Relaxed structures from a DFT study of one Ta atom on free-standing monolayer 1H-WSe2 with two Se vacancies, one in each face and as close as they can be

They can include metastable forms and reference structures, such as a clean host or a free molecule. Learned potentials proposed many of the starting structures, and made any amorphous part.

A slab (Se52TaW27, net moment 3 μB), relaxed in r2SCAN+rVV10:
80
Lattice="14.8463 8.5715 0 -14.8463 8.5715 0 0 0 17" pbc="T T F"
Se 1.607 2.929 6.744
Se -1.712 14.322 6.746
Se 4.935 2.877 6.821
Se -3.289 5.695 6.844
Se -0.008 5.746 6.83
Se 6.596 5.749 6.824
Se 9.887 5.74 6.831
Se 3.297 5.76 6.813
Se -11.637 8.603 6.827
Se -8.291 8.595 6.842
Se -4.968 8.573 6.837
Se -1.661 8.591 6.824
Se 1.651 8.615 6.823
Se 4.958 8.622 6.837
Se 8.29 8.606 6.845
Se -6.614 11.441 6.823
Se -3.319 11.443 6.814
Se -0.004 11.465 6.821
Se 3.278 11.489 6.842
Se 1.597 14.381 6.827
Se -1.565 2.778 6.857
Se -4.913 2.859 6.857
Se -6.609 5.729 6.85
Se -9.933 5.757 6.861
Se 11.678 8.572 6.859
Se 6.601 11.465 6.851
W 1.578 1.069 8.465
W -6.586 3.825 8.515
W -3.248 3.786 8.511
W 0.03 3.833 8.49
W 3.283 3.846 8.466
W 6.588 3.837 8.486
W -11.607 6.722 8.509
W -8.27 6.696 8.514
W -4.946 6.669 8.506
W -1.654 6.689 8.496
W 1.649 6.707 8.485
W 4.946 6.704 8.488
W 8.246 6.693 8.497
W -6.624 9.541 8.498
W -3.313 9.542 8.488
W 9.964 9.527 8.511
W -9.954 9.556 8.497
W -0.01 9.553 8.486
W 3.292 9.572 8.498
W 6.618 9.555 8.506
W -4.963 12.396 8.486
W -1.669 12.411 8.468
W 1.614 12.447 8.498
W 4.932 12.42 8.514
W -3.283 15.235 8.492
W -0.114 15.276 8.468
W -1.442 0.858 8.562
Se 4.929 2.898 10.142
Se 3.295 5.747 10.145
Se -3.31 11.45 10.146
Se -0.025 11.459 10.143
Se -1.562 2.797 10.187
Se -4.913 2.86 10.168
Se 1.652 2.897 10.167
Se -6.603 5.735 10.173
Se -3.282 5.708 10.166
Se 0.005 5.75 10.153
Se 6.59 5.743 10.155
Se 9.89 5.727 10.154
Se -9.934 5.759 10.17
Se -11.66 8.623 10.2
Se -8.289 8.609 10.166
Se -4.96 8.587 10.157
Se -1.659 8.599 10.155
Se 1.643 8.608 10.155
Se 4.95 8.608 10.157
Se 8.282 8.595 10.166
Se 11.665 8.562 10.186
Se -6.614 11.451 10.155
Se 3.267 11.48 10.167
Se 6.598 11.457 10.173
Se -1.662 14.298 10.169
Se 1.57 14.39 10.202
Ta -14.565 8.434 10.256

A slab (Se52TaW27, net moment 3 μB), relaxed in r2SCAN+rVV10:
80
Lattice="14.8463 8.5715 0 -14.8463 8.5715 0 0 0 17" pbc="T T F"
Se -1.609 2.904 6.747
Se 1.712 14.298 6.744
Se -4.938 2.853 6.821
Se -9.888 5.717 6.83
Se -6.598 5.725 6.824
Se -3.299 5.736 6.814
Se 0.006 5.721 6.831
Se 3.285 5.67 6.845
Se 4.965 8.549 6.837
Se -8.292 8.583 6.845
Se -4.96 8.599 6.837
Se -1.654 8.591 6.824
Se 1.658 8.567 6.824
Se 8.288 8.571 6.842
Se 11.632 8.58 6.825
Se 0.002 11.442 6.821
Se 3.317 11.419 6.814
Se 6.612 11.417 6.824
Se -3.279 11.466 6.843
Se -1.6 14.36 6.827
Se 1.563 2.751 6.86
Se 4.91 2.836 6.858
Se 6.606 5.705 6.851
Se 9.931 5.735 6.861
Se -11.68 8.549 6.858
Se -6.603 11.441 6.851
W -1.586 1.042 8.467
W -6.59 3.814 8.486
W -3.286 3.822 8.468
W -0.033 3.808 8.492
W 3.246 3.761 8.512
W 6.583 3.802 8.515
W 4.943 6.645 8.506
W -8.249 6.67 8.497
W -4.948 6.68 8.489
W -1.651 6.683 8.486
W 1.651 6.665 8.497
W 8.267 6.673 8.514
W 11.603 6.702 8.509
W -9.965 9.503 8.511
W -6.62 9.532 8.506
W -3.294 9.549 8.498
W 0.007 9.53 8.486
W 3.31 9.518 8.489
W 6.62 9.517 8.498
W 9.951 9.533 8.498
W -4.934 12.397 8.514
W -1.615 12.426 8.498
W 1.667 12.388 8.467
W 4.962 12.373 8.485
W 3.283 15.212 8.491
W 0.114 15.253 8.465
W -13.405 9.4 8.564
Se -4.933 2.875 10.143
Se -3.298 5.724 10.146
Se 0.023 11.436 10.143
Se 3.307 11.427 10.146
Se 1.56 2.771 10.187
Se 4.912 2.836 10.17
Se -1.655 2.872 10.168
Se -6.592 5.719 10.155
Se -0.007 5.725 10.154
Se 3.279 5.684 10.167
Se 6.601 5.711 10.174
Se 9.932 5.735 10.17
Se -11.664 8.538 10.187
Se -8.284 8.571 10.167
Se -4.952 8.585 10.157
Se -1.645 8.585 10.155
Se 1.656 8.575 10.155
Se 4.957 8.563 10.157
Se 8.286 8.585 10.167
Se 11.654 8.6 10.202
Se -6.6 11.434 10.173
Se 6.611 11.427 10.155
Se -3.268 11.458 10.166
Se 1.66 14.276 10.168
Se 4.955 14.275 10.154
Se -1.571 14.371 10.201
Ta -0.288 16.975 10.256

A slab (Se52TaW27, net moment 3 μB), relaxed in r2SCAN+rVV10:
80
Lattice="14.8463 8.5715 0 -14.8463 8.5715 0 0 0 17" pbc="T T F"
Se 11.211 8.479 6.641
Se -11.26 8.452 6.656
Se -1.626 2.704 6.827
Se 3.251 5.643 6.844
Se -9.815 5.668 6.833
Se -6.546 5.705 6.832
Se -3.266 5.667 6.84
Se -0.006 5.748 6.762
Se 6.538 5.687 6.833
Se 9.829 5.678 6.84
Se -8.105 8.542 6.815
Se 8.079 8.531 6.813
Se -4.863 8.577 6.834
Se -1.629 8.601 6.845
Se 1.619 8.592 6.842
Se 4.855 8.552 6.831
Se -9.867 11.395 6.838
Se -6.58 11.411 6.829
Se 6.576 11.404 6.829
Se 9.844 11.414 6.844
Se -3.248 11.515 6.837
Se 3.267 11.477 6.836
Se 1.668 14.457 6.831
Se 1.607 2.661 6.856
Se -0.004 11.541 6.851
Se -1.556 14.577 6.922
Ta -0.045 1.242 8.5
W 3.301 3.725 8.5
W -3.311 3.756 8.5
W -0.014 3.974 8.5
W 4.881 6.638 8.5
W 8.164 6.643 8.5
W -11.427 6.68 8.5
W -8.173 6.655 8.5
W -4.891 6.66 8.5
W -1.618 6.657 8.5
W 1.607 6.651 8.5
W 11.406 6.753 8.5
W -12.573 9.291 8.5
W 12.462 9.404 8.5
W -9.734 9.471 8.5
W -6.513 9.508 8.5
W 6.494 9.497 8.5
W 9.695 9.479 8.5
W -3.253 9.584 8.5
W 0 9.591 8.5
W 3.251 9.554 8.5
W -8.242 12.357 8.5
W -4.953 12.366 8.5
W 4.96 12.36 8.5
W 8.226 12.374 8.5
W -1.63 12.538 8.5
W 1.655 12.498 8.5
W 0.23 15.612 8.5
Se 1.606 2.661 10.144
Se -0.004 11.541 10.149
Se -1.556 14.578 10.078
Se -1.626 2.704 10.173
Se 3.251 5.643 10.156
Se -9.815 5.668 10.167
Se -6.546 5.705 10.168
Se -3.266 5.667 10.16
Se -0.006 5.748 10.238
Se 6.538 5.687 10.168
Se 9.83 5.679 10.16
Se -8.105 8.542 10.185
Se 8.079 8.531 10.187
Se -4.863 8.577 10.166
Se -1.629 8.601 10.156
Se 1.619 8.592 10.159
Se 4.855 8.552 10.169
Se -9.867 11.395 10.162
Se -6.58 11.411 10.171
Se 6.576 11.404 10.171
Se 9.844 11.414 10.156
Se -3.248 11.515 10.163
Se 3.267 11.477 10.164
Se 1.668 14.457 10.169
Se -11.26 8.453 10.344
Se 11.212 8.48 10.359

A slab (Se52TaW27, net moment 3 μB), relaxed in r2SCAN+rVV10:
80
Lattice="14.8463 8.5715 0 -14.8463 8.5715 0 0 0 17" pbc="T T F"
Se -11.203 8.491 6.426
Se -9.781 5.65 6.647
Se 11.536 8.508 6.717
Se -8.13 8.573 6.732
Se 3.265 11.492 6.743
Se 1.492 14.522 6.676
Se -4.863 2.853 6.835
Se 4.911 2.932 6.798
Se -6.518 5.697 6.797
Se 6.578 5.729 6.79
Se 9.853 5.695 6.787
Se -4.903 8.544 6.819
Se -1.644 8.559 6.832
Se 1.631 8.576 6.815
Se 4.935 8.601 6.771
Se 8.253 8.576 6.78
Se -6.598 11.425 6.799
Se -3.306 11.426 6.804
Se 6.644 11.428 6.767
Se -0.034 11.473 6.777
Se -1.725 14.307 6.754
Se -3.232 5.64 6.879
Se 0.019 5.667 6.892
Se 3.251 5.703 6.859
Se -1.516 2.732 6.989
Se 1.582 2.532 7.351
W -13.479 8.505 7.523
W -11.445 6.636 8.226
W -9.81 9.556 8.336
W -8.233 6.661 8.397
W 6.599 9.54 8.435
W 3.291 9.589 8.428
W 4.961 12.414 8.395
W 1.605 12.497 8.389
W -3.23 3.732 8.546
W -6.567 3.796 8.461
W 6.594 3.82 8.462
W -4.905 6.646 8.498
W 11.493 6.648 8.462
W -1.623 6.678 8.536
W 1.639 6.702 8.536
W 4.944 6.712 8.458
W 8.225 6.674 8.452
W 13.157 9.21 8.487
W -6.574 9.513 8.463
W -3.294 9.535 8.485
W 9.909 9.497 8.459
W -0.005 9.575 8.465
W -4.963 12.376 8.465
W -1.674 12.421 8.465
W -0.29 15.384 8.454
W 3.348 3.877 8.606
W 0.025 3.934 8.725
Ta 0.626 1.226 9.535
Se -11.822 8.676 9.62
Se -9.933 5.762 10.045
Se 1.592 14.469 9.969
Se -6.61 5.712 10.111
Se 6.587 5.737 10.122
Se 9.845 5.702 10.131
Se -8.278 8.554 10.079
Se -4.939 8.566 10.149
Se 4.939 8.641 10.103
Se 8.229 8.581 10.115
Se 1.665 8.67 10.132
Se -9.855 11.387 10.139
Se -6.603 11.422 10.128
Se -3.305 11.449 10.139
Se 9.904 11.392 10.15
Se 0.024 11.518 10.094
Se 3.259 11.536 10.051
Se 6.582 11.452 10.093
Se -3.273 5.675 10.187
Se 3.357 5.842 10.193
Se 11.504 8.506 10.178
Se -1.639 8.632 10.157
Se -1.728 14.321 10.208
Se -1.554 2.617 10.272
Se -0.009 5.871 10.294
Se 1.762 3.258 10.574

A slab (Se52TaW27, net moment 3 μB), relaxed in r2SCAN+rVV10:
80
Lattice="14.8463 8.5715 0 -14.8463 8.5715 0 0 0 17" pbc="T T F"
Se 1.709 3.227 6.624
Se -1.88 14.079 6.642
Se -1.484 2.778 6.845
Se 4.958 2.932 6.833
Se -9.861 5.718 6.766
Se -6.586 5.709 6.844
Se -3.26 5.681 6.84
Se 9.846 5.706 6.839
Se 0.005 5.835 6.83
Se 6.605 5.771 6.833
Se 3.362 5.889 6.815
Se -4.997 8.527 6.833
Se -8.324 8.597 6.847
Se -1.672 8.592 6.831
Se 1.677 8.647 6.836
Se 8.354 8.602 6.838
Se 5.004 8.679 6.834
Se -3.4 11.336 6.813
Se -6.63 11.42 6.835
Se -0.034 11.415 6.838
Se 3.269 11.519 6.846
Se 6.64 11.462 6.846
Se 1.525 14.436 6.839
Se -4.85 2.827 6.851
Se 11.842 8.536 6.915
Se -11.728 8.621 6.853
W -1.197 0.912 8.501
Ta 1.785 1.678 8.5
W -6.536 3.806 8.502
W -3.187 3.767 8.501
W 0.056 3.939 8.501
W 6.599 3.853 8.501
W 3.381 4.016 8.501
W -11.41 6.597 8.501
W -4.933 6.636 8.502
W -8.275 6.669 8.501
W -1.65 6.713 8.502
W 8.247 6.7 8.502
W 1.684 6.757 8.501
W 4.987 6.788 8.501
W -6.64 9.508 8.501
W -3.362 9.48 8.502
W -0.007 9.538 8.502
W 10.048 9.492 8.502
W -9.962 9.607 8.501
W 3.328 9.609 8.502
W 6.679 9.565 8.502
W -1.763 12.247 8.502
W -4.989 12.354 8.501
W 1.58 12.438 8.502
W 4.958 12.442 8.502
W -0.486 14.743 8.502
W -3.289 15.118 8.502
W 1.081 16.486 8.501
Se 11.843 8.537 10.088
Se -11.729 8.622 10.148
Se -4.849 2.827 10.152
Se -1.484 2.778 10.157
Se 4.958 2.932 10.168
Se -9.861 5.718 10.237
Se -6.586 5.709 10.159
Se -3.26 5.681 10.163
Se 9.846 5.706 10.164
Se 0.005 5.835 10.173
Se 6.605 5.77 10.17
Se 3.362 5.888 10.188
Se -4.998 8.527 10.17
Se -8.325 8.597 10.156
Se -1.672 8.591 10.172
Se 1.677 8.646 10.167
Se 8.354 8.602 10.165
Se 5.004 8.679 10.17
Se -3.4 11.335 10.19
Se -6.631 11.42 10.167
Se -0.034 11.415 10.166
Se 3.268 11.519 10.158
Se 6.64 11.462 10.158
Se 1.525 14.437 10.165
Se 1.71 3.226 10.376
Se -1.88 14.079 10.362

A slab (Se52TaW27, net moment 3 μB), relaxed in r2SCAN+rVV10:
80
Lattice="14.8463 8.5715 0 -14.8463 8.5715 0 0 0 17" pbc="T T F"
Se -8.232 8.53 5.815
Se -11.65 8.606 5.773
Se -1.632 2.721 5.905
Se 1.6 2.821 5.864
Se 4.901 2.882 5.877
Se -6.623 5.699 5.891
Se -3.301 5.674 5.903
Se -0.031 5.667 5.925
Se 3.261 5.693 5.925
Se 6.574 5.711 5.919
Se 9.888 5.732 5.9
Se -4.942 8.563 5.891
Se -1.658 8.568 5.913
Se 1.624 8.568 5.931
Se 4.914 8.577 5.931
Se 8.237 8.579 5.909
Se 11.623 8.574 5.889
Se -6.618 11.441 5.885
Se 6.549 11.443 5.914
Se 9.881 11.418 5.904
Se -3.294 11.46 5.9
Se -0.013 11.46 5.917
Se 3.245 11.47 5.921
Se 4.839 14.337 5.916
Se -1.599 14.392 5.895
Se 1.564 14.431 5.935
Ta 1.391 0.825 7.445
W -9.922 9.496 7.445
W -8.294 6.677 7.533
W 13.357 9.353 7.543
W -6.625 9.518 7.526
W -0.034 3.716 7.564
W -3.299 3.756 7.565
W 3.25 3.783 7.585
W -4.962 6.648 7.554
W -1.673 6.649 7.576
W 1.619 6.64 7.589
W 4.912 6.652 7.587
W 8.236 6.673 7.572
W 11.56 6.687 7.556
W -11.632 6.841 7.574
W -3.31 9.539 7.563
W -0.024 9.541 7.583
W 6.579 9.533 7.579
W 9.91 9.52 7.563
W 3.264 9.55 7.589
W -8.276 12.353 7.557
W -4.962 12.392 7.557
W -1.648 12.436 7.568
W 4.894 12.421 7.575
W 8.22 12.378 7.565
W 1.602 12.454 7.579
W -0.069 15.516 7.552
Se -1.633 2.694 9.213
Se -6.639 5.723 9.21
Se -3.32 5.674 9.229
Se -0.04 5.656 9.231
Se 6.583 5.697 9.229
Se 9.9 5.725 9.224
Se -9.985 5.804 9.21
Se -8.3 8.566 9.176
Se -4.977 8.568 9.206
Se -1.676 8.572 9.236
Se 1.618 8.572 9.245
Se 4.923 8.58 9.242
Se 8.251 8.58 9.235
Se 11.637 8.573 9.215
Se -6.609 11.41 9.21
Se 9.881 11.418 9.226
Se -3.302 11.46 9.223
Se -0.023 11.473 9.239
Se 3.247 11.486 9.246
Se 6.557 11.456 9.234
Se -1.6 14.402 9.223
Se 1.552 14.48 9.209
Se 1.594 2.772 9.326
Se 4.885 2.834 9.283
Se 3.263 5.695 9.257
W -11.636 9.433 9.392
Se -11.796 8.104 11.227

A slab (Se52TaW27, net moment 3 μB), relaxed in r2SCAN+rVV10:
80
Lattice="14.8463 8.5715 0 -14.8463 8.5715 0 0 0 17" pbc="T T F"
Se -11.527 8.514 6.745
Se 11.526 8.516 6.747
Se -1.615 2.781 6.825
Se 1.61 2.778 6.827
Se -4.941 2.852 6.821
Se 4.937 2.852 6.821
Se -6.581 5.711 6.823
Se -3.279 5.682 6.842
Se 3.276 5.68 6.842
Se 6.579 5.711 6.824
Se -8.231 8.564 6.814
Se -4.921 8.571 6.837
Se 4.919 8.57 6.837
Se 8.228 8.564 6.814
Se -6.591 11.426 6.824
Se 6.588 11.425 6.824
Se -3.268 11.465 6.845
Se 3.267 11.464 6.844
Se -4.953 14.28 6.831
Se 4.952 14.279 6.83
Se -0.002 5.677 6.861
Se -1.638 8.571 6.851
Se 1.636 8.571 6.851
Se -0.001 11.475 6.857
Se -1.603 14.416 6.859
Se 1.603 14.414 6.857
W -0.003 3.745 8.509
W -3.281 3.762 8.497
W 3.277 3.76 8.498
W -1.646 6.649 8.514
W 1.643 6.649 8.514
W -11.532 6.697 8.491
W -8.234 6.662 8.485
W -4.931 6.654 8.498
W 4.929 6.652 8.498
W 8.232 6.663 8.485
W 11.531 6.698 8.492
W -13.153 9.419 8.467
W 13.15 9.426 8.468
W -9.895 9.508 8.467
W -6.588 9.52 8.488
W -3.283 9.542 8.506
W -0.001 9.543 8.515
W 3.281 9.541 8.506
W 6.586 9.519 8.488
W 9.892 9.509 8.467
W -8.251 12.374 8.486
W -4.947 12.383 8.497
W 4.945 12.382 8.496
W 8.248 12.375 8.486
W -1.635 12.454 8.511
W 1.633 12.453 8.511
W 0.003 15.482 8.562
Se -8.242 8.568 10.146
Se 8.239 8.568 10.146
Se -9.893 11.408 10.143
Se 9.89 11.409 10.143
Se 1.615 2.748 10.201
Se -1.622 2.753 10.201
Se -9.885 5.716 10.154
Se -6.59 5.707 10.155
Se -3.292 5.677 10.166
Se -0.002 5.676 10.17
Se 3.289 5.675 10.166
Se 6.588 5.706 10.155
Se 9.884 5.717 10.154
Se -11.533 8.569 10.168
Se -4.937 8.571 10.157
Se -1.646 8.573 10.173
Se 1.643 8.573 10.173
Se 4.934 8.57 10.157
Se 11.53 8.57 10.169
Se -6.599 11.424 10.155
Se 6.596 11.423 10.155
Se -3.283 11.464 10.166
Se -0.001 11.474 10.169
Se 3.281 11.463 10.166
Se -1.62 14.41 10.186
Se 1.62 14.407 10.186
Ta -0.001 0.331 10.255

A slab (Se52TaW27, net moment 3 μB), relaxed in r2SCAN+rVV10:
80
Lattice="14.8463 8.5715 0 -14.8463 8.5715 0 0 0 17" pbc="T T F"
Se 1.761 3.303 6.555
Se 0.002 6.01 6.74
Se 11.603 8.415 6.848
Se -1.839 14.182 6.837
Se -1.381 2.581 6.893
Se -4.826 2.804 6.882
Se -9.825 5.706 6.862
Se -6.547 5.693 6.905
Se -3.224 5.663 6.869
Se 6.573 5.739 6.902
Se 3.345 5.897 6.864
Se -4.974 8.537 6.893
Se -8.309 8.56 6.949
Se 8.297 8.571 6.906
Se -1.672 8.672 6.89
Se 1.677 8.739 6.889
Se 4.976 8.679 6.892
Se -9.901 11.419 6.896
Se -6.648 11.395 6.922
Se -3.376 11.398 6.912
Se 6.656 11.447 6.909
Se -0.016 11.522 6.941
Se 3.272 11.57 6.94
Se -5.049 14.225 6.905
Se -11.724 8.637 7.098
Se 1.497 14.543 7.103
Ta 0.834 1.799 8.265
W 0.091 4.224 8.444
W -3.128 3.712 8.499
W 3.342 3.953 8.49
W -4.881 6.627 8.546
W -1.622 6.746 8.521
W 1.643 6.818 8.518
W 13.299 8.919 8.543
W -6.493 3.778 8.552
W 6.552 3.823 8.571
W -8.217 6.625 8.592
W 8.216 6.66 8.575
W 4.96 6.778 8.556
W -6.619 9.479 8.579
W -3.356 9.514 8.569
W 6.649 9.548 8.566
W 10 9.474 8.556
W -9.922 9.576 8.64
W -0.008 9.607 8.572
W 3.333 9.639 8.572
W -5.016 12.347 8.591
W -1.75 12.321 8.613
W 5.004 12.423 8.588
W 1.604 12.477 8.629
W -3.422 15.126 8.607
W -11.292 6.586 8.664
W -0.529 15.05 8.692
W -13.449 8.023 8.883
Se -1.324 2.604 9.987
Se -4.779 2.825 10.186
Se 4.893 2.923 10.237
Se 1.693 3.088 10.183
Se -3.196 5.628 10.17
Se -6.504 5.674 10.219
Se 6.552 5.745 10.232
Se 3.299 5.836 10.184
Se 0.015 5.911 10.247
Se -4.959 8.508 10.235
Se -1.668 8.614 10.219
Se 8.305 8.585 10.225
Se 1.674 8.68 10.221
Se 4.978 8.658 10.238
Se -6.666 11.393 10.24
Se 6.691 11.433 10.227
Se 9.767 5.659 10.279
Se 11.621 8.475 10.291
Se -8.25 8.553 10.257
Se -3.397 11.359 10.27
Se -0.027 11.465 10.269
Se 3.304 11.523 10.255
Se 1.534 14.447 10.32
Se -9.751 5.649 10.356
Se -11.498 8.513 10.411
Se -1.908 14.134 10.445

A slab (Se52TaW27, net moment 3 μB), relaxed in r2SCAN+rVV10:
80
Lattice="14.8463 8.5715 0 -14.8463 8.5715 0 0 0 17" pbc="T T F"
Se 1.761 3.249 6.426
Se -1.555 2.608 6.727
Se -0.01 5.862 6.705
Se -3.274 5.666 6.812
Se 3.356 5.833 6.807
Se 11.503 8.497 6.821
Se -4.94 8.557 6.85
Se -1.64 8.623 6.842
Se 9.902 11.383 6.849
Se -1.728 14.313 6.792
Se -6.612 5.703 6.888
Se 6.585 5.728 6.878
Se 9.844 5.693 6.869
Se -8.279 8.545 6.92
Se 4.938 8.632 6.897
Se 8.227 8.572 6.884
Se 1.663 8.661 6.868
Se -9.856 11.378 6.861
Se -6.604 11.414 6.871
Se -3.305 11.441 6.86
Se 6.58 11.443 6.906
Se 0.023 11.51 6.906
Se 3.257 11.528 6.949
Se -9.935 5.754 6.955
Se 1.591 14.46 7.031
Se -11.822 8.667 7.379
Ta 0.626 1.218 7.466
W 0.024 3.925 8.274
W 3.346 3.869 8.394
W -3.232 3.723 8.453
W 6.593 3.812 8.537
W -4.907 6.637 8.501
W 11.492 6.639 8.538
W -1.624 6.669 8.464
W 1.638 6.694 8.464
W 4.942 6.703 8.542
W 8.224 6.665 8.547
W 13.156 9.201 8.512
W -6.575 9.504 8.536
W -3.295 9.526 8.514
W 9.907 9.489 8.54
W -0.006 9.567 8.535
W -4.964 12.368 8.534
W -1.675 12.413 8.535
W 8.277 12.359 8.538
W -0.29 15.377 8.547
W -8.235 6.652 8.602
W 6.597 9.531 8.564
W 3.29 9.58 8.572
W 4.959 12.406 8.605
W 1.604 12.489 8.611
W -9.811 9.547 8.663
W -11.447 6.627 8.774
W -13.478 8.497 9.477
Se 1.581 2.524 9.65
Se -1.517 2.723 10.01
Se -3.234 5.631 10.12
Se 0.017 5.658 10.108
Se 3.25 5.695 10.141
Se -4.864 2.844 10.164
Se 4.91 2.923 10.202
Se -6.52 5.688 10.202
Se 6.577 5.72 10.209
Se -4.904 8.536 10.18
Se -1.646 8.55 10.168
Se 1.63 8.568 10.185
Se 4.934 8.592 10.228
Se 8.252 8.567 10.219
Se -6.599 11.416 10.2
Se -3.308 11.417 10.195
Se 6.642 11.419 10.233
Se -0.036 11.465 10.223
Se -4.994 14.257 10.212
Se -1.726 14.299 10.245
Se 11.535 8.499 10.282
Se -8.131 8.564 10.268
Se 3.264 11.483 10.257
Se 1.491 14.513 10.325
Se 5.064 14.213 10.353
Se -11.203 8.482 10.574
